Relaxed structures from a DFT study of Al on Ga's site at the perfect basal screw dislocation in GaN (P63mc)

They can include metastable forms and reference structures, such as a clean host or a free molecule. Learned potentials proposed many of the starting structures, and made any amorphous part.

Carriers that the clean core traps (288 Ga and 288 N atoms, charge -2), relaxed in r2SCAN:
576
Lattice="16.6421 -15.5336 1.5917 16.5744 15.5336 -1.592 0 0 12.7345" pbc="T T T"
N 23.268 7.443 -0.688
Ga 10.365 8.082 -0.625
N 12.207 7.45 -0.474
Ga 21.432 8.091 -0.517
N 21.435 10.044 -0.496
Ga 12.21 10.668 -0.486
N 21.429 4.877 -0.408
Ga 12.219 5.499 -0.416
N 17.737 7.459 -0.408
Ga 15.898 8.092 -0.399
N 15.9 10.042 -0.402
Ga 17.739 10.681 -0.397
N 15.904 4.866 -0.313
Ga 17.74 5.509 -0.324
N 17.734 12.631 -0.322
Ga 15.896 13.267 -0.297
N 12.205 2.263 -0.182
Ga 21.403 2.925 -0.245
N 17.723 2.275 -0.135
Ga 15.892 2.916 -0.145
N 15.928 -0.317 0.137
Ga 17.757 0.329 0.113
N 21.445 -0.32 0.204
Ga 12.239 0.317 0.18
N 3.859 2.275 0.208
Ga 29.743 2.912 0.194
N 17.768 -2.903 0.325
Ga 15.929 -2.267 0.299
Ga 23.254 0.352 0.281
N 26.002 2.247 0.348
N 12.246 -2.918 0.39
Ga 21.463 -2.27 0.42
N 10.43 -0.325 0.376
Ga 10.412 -2.268 0.532
N 23.298 -2.895 0.632
Ga 7.61 2.901 0.562
N 7.613 4.853 0.613
Ga 26.051 5.489 0.627
N 10.405 -5.5 0.652
Ga 23.309 -4.849 0.657
N 27.013 -5.5 0.941
Ga 6.701 -4.849 0.937
Ga 24.202 8.084 0.882
N 6.69 -2.895 0.963
Ga 24.219 2.902 1.032
N 24.221 4.853 0.98
Ga 9.443 5.489 0.966
N 9.431 7.443 0.953
Ga 27.02 -2.269 1.062
N 20.5 7.461 1.09
Ga 13.134 8.086 1.125
N 13.138 10.035 1.111
Ga 20.505 10.68 1.112
N 28.854 -2.919 1.204
Ga 4.854 -2.27 1.174
N 27.038 -0.326 1.217
N 9.394 2.248 1.245
N 13.147 4.86 1.2
Ga 20.501 5.512 1.186
N 14.975 7.454 1.193
Ga 18.661 8.095 1.177
N 18.663 10.046 1.186
Ga 14.975 10.676 1.192
Ga 6.645 0.351 1.314
N 18.663 4.873 1.273
Ga 14.981 5.503 1.265
N 14.975 12.625 1.279
Ga 18.659 13.268 1.277
N 4.836 -0.32 1.39
Ga 28.847 0.317 1.413
N 20.467 2.275 1.387
Ga 13.135 2.912 1.399
Ga 18.646 2.922 1.434
N 32.536 -0.318 1.457
Ga 1.148 0.329 1.481
N 14.969 2.271 1.462
N 15.002 -13.263 1.724
N 18.685 -0.315 1.73
Ga 14.999 0.323 1.711
Ga 20.51 0.34 1.747
Ga 18.679 -12.612 1.752
N 13.176 -0.323 1.787
N 28.814 2.262 1.776
Ga 4.795 2.925 1.84
N 18.697 -10.661 1.912
Ga 15.015 -10.03 1.92
N 15.009 -2.909 1.907
Ga 18.693 -2.265 1.908
Ga 26.985 2.906 1.942
N 13.181 -10.674 1.985
Ga 20.535 -10.021 1.999
N 15.009 -8.08 1.993
Ga 18.695 -7.438 2.009
N 18.697 -5.488 2
Ga 15.009 -4.858 1.993
N 20.529 -2.902 2.013
Ga 13.17 -2.272 1.955
N 24.295 -0.314 2.025
Ga 9.444 0.319 1.959
N 6.589 2.242 2.025
N 20.533 -8.072 2.096
Ga 13.168 -7.447 2.06
N 13.172 -5.499 2.074
Ga 20.539 -4.854 2.073
N 9.465 -8.091 2.233
N 9.463 -2.908 2.165
Ga 24.248 -2.255 2.235
N 26.997 4.851 2.178
Ga 6.664 5.488 2.195
Ga 24.236 -7.45 2.303
N 24.242 -5.495 2.271
Ga 9.472 -4.858 2.257
N 7.634 -5.494 2.506
Ga 26.08 -4.858 2.52
Ga 7.64 -2.256 2.543
N 23.268 7.443 2.496
N 26.072 -2.908 2.612
N 10.389 4.851 2.598
Ga 23.272 5.488 2.582
Ga 10.365 8.082 2.558
N 12.207 7.45 2.71
Ga 21.432 8.091 2.667
N 21.435 10.044 2.688
Ga 12.209 10.668 2.697
N 3.921 -2.902 2.766
Ga 29.778 -2.272 2.823
N 7.687 -0.314 2.753
Ga 26.053 0.32 2.818
N 23.197 2.242 2.754
Ga 10.376 2.906 2.835
N 21.429 4.877 2.776
Ga 12.219 5.499 2.768
N 17.737 7.459 2.776
Ga 15.898 8.092 2.785
N 15.9 10.042 2.782
Ga 17.739 10.681 2.787
Ga 21.403 2.926 2.938
N 15.904 4.866 2.87
Ga 17.74 5.509 2.859
N 17.734 12.631 2.861
Ga 15.895 13.267 2.886
N 2.076 -0.315 3.047
N 29.784 -0.323 2.99
Ga 3.902 0.34 3.031
N 12.205 2.263 3.001
N 17.723 2.275 3.048
Ga 15.892 2.916 3.039
Ga 31.608 0.323 3.066
N 17.757 -13.258 3.322
Ga 15.926 -12.618 3.331
N 15.928 -0.317 3.321
Ga 17.757 0.329 3.297
N 21.445 -0.32 3.388
Ga 12.239 0.317 3.364
N 3.859 2.275 3.391
Ga 29.743 2.912 3.378
N 15.938 -10.668 3.498
Ga 17.774 -10.025 3.51
N 17.768 -2.903 3.508
Ga 15.929 -2.267 3.483
Ga 23.254 0.351 3.464
N 26.002 2.247 3.532
N 21.462 -10.656 3.593
Ga 12.253 -10.034 3.601
N 17.771 -8.075 3.594
Ga 15.931 -7.442 3.584
N 15.934 -5.492 3.587
Ga 17.772 -4.853 3.583
N 12.246 -2.918 3.573
Ga 21.463 -2.27 3.604
N 10.43 -0.325 3.56
N 12.241 -8.083 3.659
Ga 21.466 -7.442 3.702
N 21.469 -5.49 3.681
Ga 12.243 -4.865 3.672
Ga 10.412 -2.268 3.716
Ga 7.61 2.901 3.745
Ga 10.399 -7.451 3.811
N 10.405 -5.5 3.836
Ga 23.309 -4.849 3.841
N 23.298 -2.895 3.816
N 7.613 4.853 3.797
Ga 26.051 5.489 3.811
N 23.302 -8.09 3.874
N 27.013 -5.5 4.125
Ga 6.701 -4.849 4.12
N 6.69 -2.895 4.146
Ga 9.443 5.489 4.15
N 9.431 7.443 4.136
Ga 24.202 8.084 4.066
Ga 27.02 -2.269 4.246
Ga 24.219 2.902 4.216
N 24.221 4.853 4.164
N 20.5 7.461 4.274
Ga 13.134 8.086 4.309
N 13.138 10.035 4.294
Ga 20.505 10.68 4.296
N 28.854 -2.919 4.388
Ga 4.855 -2.27 4.358
N 27.038 -0.326 4.401
N 9.394 2.248 4.429
N 13.147 4.86 4.383
Ga 14.981 5.503 4.449
Ga 20.501 5.512 4.37
N 14.975 7.454 4.377
Ga 18.661 8.095 4.361
N 18.663 10.046 4.369
Ga 14.975 10.676 4.376
Ga 6.645 0.351 4.497
N 18.663 4.873 4.457
N 14.975 12.625 4.462
Ga 18.659 13.268 4.461
N 4.836 -0.32 4.574
N 32.536 -0.317 4.64
Ga 28.847 0.318 4.597
N 14.969 2.271 4.646
N 20.467 2.275 4.571
Ga 13.135 2.912 4.583
Ga 18.646 2.922 4.618
Ga 1.148 0.329 4.665
N 15.002 -13.263 4.908
Ga 18.679 -12.612 4.935
N 18.685 -0.316 4.914
Ga 14.999 0.323 4.895
Ga 20.511 0.34 4.931
N 13.176 -0.323 4.971
N 28.814 2.263 4.96
Ga 4.795 2.925 5.023
N 18.697 -10.661 5.096
Ga 15.015 -10.03 5.104
N 15.009 -2.909 5.091
Ga 13.17 -2.272 5.138
Ga 18.693 -2.265 5.092
Ga 9.444 0.319 5.143
Ga 26.985 2.906 5.126
N 13.181 -10.674 5.169
Ga 20.535 -10.021 5.183
N 15.009 -8.08 5.176
Ga 13.168 -7.447 5.244
Ga 18.695 -7.438 5.192
N 18.697 -5.488 5.183
Ga 15.009 -4.858 5.177
N 20.529 -2.902 5.196
N 24.295 -0.314 5.208
N 6.589 2.242 5.209
N 20.533 -8.072 5.28
N 13.172 -5.499 5.258
Ga 20.539 -4.854 5.257
N 9.463 -2.908 5.349
N 9.465 -8.091 5.417
Ga 9.472 -4.857 5.441
Ga 24.248 -2.256 5.418
N 26.997 4.851 5.362
Ga 6.664 5.488 5.378
Ga 24.236 -7.45 5.487
N 24.242 -5.494 5.455
N 7.634 -5.494 5.69
Ga 26.08 -4.858 5.704
Ga 7.64 -2.256 5.727
N 23.268 7.443 5.679
Ga 10.365 8.082 5.742
N 26.072 -2.908 5.796
N 10.389 4.851 5.782
Ga 23.272 5.488 5.766
N 3.921 -2.902 5.949
N 7.687 -0.314 5.937
N 23.197 2.242 5.937
N 12.207 7.45 5.894
Ga 21.432 8.091 5.85
N 21.435 10.044 5.871
Ga 12.21 10.668 5.881
Ga 29.778 -2.272 6.006
Ga 26.053 0.32 6.002
Ga 10.376 2.906 6.018
N 21.429 4.877 5.96
Ga 12.219 5.499 5.951
Ga 17.74 5.509 6.043
N 17.737 7.459 5.959
Ga 15.898 8.092 5.969
N 15.9 10.042 5.966
Ga 17.739 10.681 5.97
N 17.734 12.631 6.045
Ga 21.403 2.926 6.122
N 15.905 4.866 6.054
Ga 15.895 13.267 6.07
N 2.076 -0.315 6.231
N 29.784 -0.323 6.173
Ga 3.902 0.34 6.215
Ga 31.608 0.323 6.25
N 12.205 2.263 6.185
N 17.723 2.275 6.232
Ga 15.892 2.916 6.222
N 17.757 -13.258 6.505
Ga 15.926 -12.618 6.514
N 15.928 -0.317 6.504
Ga 12.239 0.317 6.548
Ga 17.757 0.329 6.48
N 21.445 -0.32 6.571
Ga 23.253 0.351 6.648
N 3.859 2.275 6.575
Ga 29.743 2.912 6.561
N 15.938 -10.668 6.682
Ga 17.774 -10.025 6.693
N 17.768 -2.903 6.692
Ga 15.929 -2.267 6.667
N 10.43 -0.325 6.743
N 26.002 2.247 6.716
N 21.462 -10.656 6.776
Ga 12.253 -10.034 6.785
N 12.241 -8.083 6.843
N 17.771 -8.075 6.777
Ga 15.931 -7.442 6.768
N 15.934 -5.492 6.77
Ga 17.772 -4.853 6.766
N 12.246 -2.918 6.757
Ga 21.463 -2.27 6.788
Ga 21.466 -7.442 6.886
N 21.469 -5.49 6.865
Ga 12.243 -4.865 6.855
Ga 10.412 -2.268 6.899
Ga 7.61 2.901 6.929
Ga 10.399 -7.451 6.995
N 10.405 -5.5 7.019
Ga 23.309 -4.849 7.024
N 23.298 -2.895 6.999
N 7.613 4.853 6.98
Ga 26.051 5.489 6.994
N 23.302 -8.09 7.057
Ga 24.202 8.084 7.25
N 27.013 -5.5 7.309
Ga 6.701 -4.849 7.304
N 6.69 -2.895 7.33
N 24.221 4.853 7.347
Ga 9.443 5.489 7.333
N 9.431 7.443 7.32
Ga 27.02 -2.268 7.429
Ga 24.219 2.902 7.399
Ga 4.854 -2.27 7.541
N 20.5 7.461 7.457
Ga 13.134 8.086 7.493
Ga 18.661 8.095 7.544
N 13.138 10.035 7.478
Ga 20.505 10.68 7.48
N 28.854 -2.919 7.572
N 27.038 -0.326 7.584
N 9.394 2.248 7.613
N 13.147 4.86 7.567
N 18.663 4.873 7.641
Ga 14.981 5.503 7.632
Ga 20.501 5.512 7.553
N 14.975 7.454 7.56
N 18.663 10.046 7.553
Ga 14.975 10.676 7.559
N 14.975 12.625 7.646
Ga 18.659 13.268 7.645
Ga 6.645 0.351 7.681
N 4.836 -0.32 7.757
N 32.536 -0.317 7.824
Ga 1.148 0.329 7.848
Ga 28.847 0.318 7.78
N 14.969 2.271 7.829
N 20.467 2.275 7.754
Ga 13.135 2.912 7.767
Ga 18.646 2.922 7.801
N 15.002 -13.263 8.091
Ga 18.679 -12.612 8.119
N 18.685 -0.315 8.098
Ga 14.999 0.322 8.078
Ga 20.51 0.339 8.114
N 28.814 2.263 8.143
N 13.176 -0.323 8.155
Ga 4.795 2.925 8.207
N 18.697 -10.661 8.279
Ga 15.015 -10.03 8.287
N 15.009 -2.909 8.274
Ga 13.17 -2.272 8.322
Ga 18.693 -2.265 8.276
Ga 9.444 0.319 8.326
Ga 26.985 2.906 8.31
N 13.181 -10.674 8.353
Ga 20.535 -10.021 8.367
N 15.009 -8.08 8.36
Ga 13.168 -7.447 8.428
Ga 18.695 -7.438 8.376
N 13.172 -5.499 8.442
N 18.697 -5.488 8.367
Ga 15.009 -4.858 8.361
Ga 20.539 -4.854 8.44
N 20.529 -2.902 8.38
N 24.295 -0.314 8.392
N 6.589 2.242 8.392
N 20.533 -8.072 8.463
N 9.463 -2.908 8.532
N 26.997 4.851 8.546
N 9.465 -8.091 8.6
N 24.242 -5.494 8.638
Ga 9.472 -4.857 8.624
Ga 24.248 -2.256 8.602
Ga 6.664 5.488 8.562
Ga 24.236 -7.45 8.67
N 7.634 -5.494 8.874
Ga 26.08 -4.858 8.887
Ga 7.64 -2.256 8.911
Ga 23.272 5.488 8.95
N 23.268 7.443 8.863
Ga 10.365 8.082 8.926
N 26.072 -2.908 8.98
N 10.389 4.851 8.966
Ga 21.432 8.091 9.034
N 3.921 -2.902 9.133
N 7.687 -0.314 9.12
N 23.197 2.242 9.121
N 21.429 4.877 9.143
Ga 12.219 5.499 9.135
N 12.207 7.45 9.077
N 17.737 7.459 9.143
N 15.9 10.042 9.149
N 21.435 10.044 9.055
Ga 12.21 10.668 9.064
Ga 29.778 -2.272 9.19
Ga 26.053 0.32 9.185
Ga 10.376 2.906 9.202
N 15.904 4.866 9.238
Ga 17.74 5.509 9.227
Ga 15.898 8.092 9.152
Ga 17.739 10.681 9.154
N 17.734 12.631 9.228
Ga 21.403 2.926 9.306
Ga 15.895 13.267 9.253
N 2.076 -0.315 9.414
N 29.784 -0.323 9.357
Ga 3.902 0.34 9.398
Ga 31.608 0.323 9.433
N 12.205 2.263 9.368
N 17.723 2.275 9.415
Ga 15.892 2.916 9.406
N 17.757 -13.258 9.689
Ga 15.925 -12.618 9.698
N 15.928 -0.317 9.688
Ga 12.239 0.317 9.731
Ga 17.757 0.329 9.664
Ga 29.743 2.912 9.745
N 21.445 -0.32 9.755
Ga 23.253 0.352 9.832
N 3.859 2.275 9.759
N 15.938 -10.668 9.866
Ga 17.774 -10.025 9.877
Ga 17.772 -4.853 9.95
N 12.246 -2.918 9.94
N 17.768 -2.903 9.876
Ga 15.929 -2.267 9.85
N 10.43 -0.325 9.927
N 26.002 2.247 9.899
N 21.462 -10.656 9.96
Ga 12.253 -10.034 9.968
N 12.241 -8.083 10.027
N 17.771 -8.075 9.961
Ga 15.931 -7.442 9.952
N 15.934 -5.492 9.954
N 21.469 -5.49 10.049
Ga 12.243 -4.865 10.039
Ga 21.463 -2.27 9.971
Ga 21.466 -7.442 10.07
Ga 10.412 -2.268 10.083
Ga 7.61 2.901 10.113
N 23.302 -8.09 10.241
Ga 10.399 -7.451 10.178
N 10.405 -5.5 10.203
Ga 23.309 -4.849 10.208
N 23.298 -2.895 10.183
N 7.613 4.853 10.164
Ga 26.051 5.489 10.178
Ga 24.202 8.084 10.433
N 27.013 -5.5 10.492
Ga 6.701 -4.849 10.488
N 6.69 -2.895 10.513
N 24.221 4.853 10.531
Ga 9.443 5.489 10.517
N 9.431 7.443 10.503
Ga 27.02 -2.269 10.613
Ga 24.219 2.901 10.583
N 20.5 7.461 10.641
Ga 4.855 -2.27 10.725
Ga 20.501 5.512 10.737
N 14.975 7.454 10.744
Ga 13.134 8.086 10.676
Ga 18.661 8.095 10.728
N 13.138 10.035 10.662
N 18.663 10.046 10.737
Ga 14.975 10.676 10.743
Ga 20.505 10.68 10.663
N 28.854 -2.919 10.755
N 27.038 -0.325 10.768
N 9.394 2.248 10.796
N 13.147 4.86 10.751
N 18.663 4.873 10.824
Ga 14.981 5.503 10.816
N 14.975 12.625 10.83
Ga 18.659 13.268 10.828
N 4.836 -0.32 10.941
Ga 6.645 0.351 10.865
N 20.467 2.275 10.938
N 32.536 -0.317 11.007
Ga 1.148 0.329 11.032
Ga 28.848 0.318 10.964
N 14.969 2.271 11.013
Ga 13.135 2.912 10.95
Ga 18.646 2.922 10.985
N 15.002 -13.263 11.275
Ga 18.679 -12.612 11.303
N 13.176 -0.323 11.338
N 18.685 -0.316 11.281
Ga 14.999 0.323 11.262
Ga 20.511 0.34 11.298
N 28.814 2.262 11.327
Ga 4.795 2.925 11.39
N 13.181 -10.674 11.536
N 18.697 -10.661 11.463
Ga 15.015 -10.031 11.471
N 15.009 -8.08 11.544
Ga 15.009 -4.858 11.544
N 15.009 -2.909 11.458
Ga 13.17 -2.272 11.505
Ga 18.693 -2.265 11.459
Ga 9.444 0.319 11.51
Ga 26.985 2.906 11.493
Ga 20.535 -10.021 11.55
N 20.533 -8.072 11.647
Ga 13.168 -7.447 11.611
Ga 18.695 -7.438 11.56
N 13.172 -5.499 11.625
N 18.697 -5.488 11.55
Ga 20.539 -4.854 11.624
N 20.53 -2.902 11.564
N 24.295 -0.314 11.576
N 6.589 2.242 11.576
N 9.463 -2.908 11.716
N 26.997 4.851 11.729
Ga 6.664 5.488 11.745
N 9.465 -8.091 11.784
N 24.242 -5.494 11.822
Ga 9.472 -4.858 11.808
Ga 24.248 -2.256 11.786
Ga 24.236 -7.45 11.854
N 7.634 -5.494 12.057
Ga 26.08 -4.858 12.071
Ga 7.64 -2.256 12.094
N 10.389 4.851 12.149
Ga 23.272 5.488 12.133
N 26.072 -2.908 12.163
N 3.921 -2.902 12.316
N 7.687 -0.314 12.304
N 23.197 2.241 12.305
Ga 29.778 -2.272 12.374
Ga 26.053 0.32 12.369
Ga 10.376 2.906 12.385
N 29.784 -0.323 12.54
N 2.076 -0.315 12.598
Ga 3.902 0.34 12.582
Ga 31.608 0.323 12.617
N 17.757 -13.258 12.872
Ga 15.926 -12.618 12.881
N 15.938 -10.668 13.049
N 21.462 -10.656 13.144
Ga 17.774 -10.025 13.06
N 17.771 -8.075 13.145
Ga 15.931 -7.442 13.135
N 15.934 -5.492 13.138
Ga 17.772 -4.853 13.133
Ga 12.253 -10.034 13.152
N 12.241 -8.083 13.21
N 21.469 -5.49 13.232
Ga 12.243 -4.865 13.223
Ga 21.466 -7.442 13.253
N 23.302 -8.09 13.424
Ga 10.399 -7.451 13.362
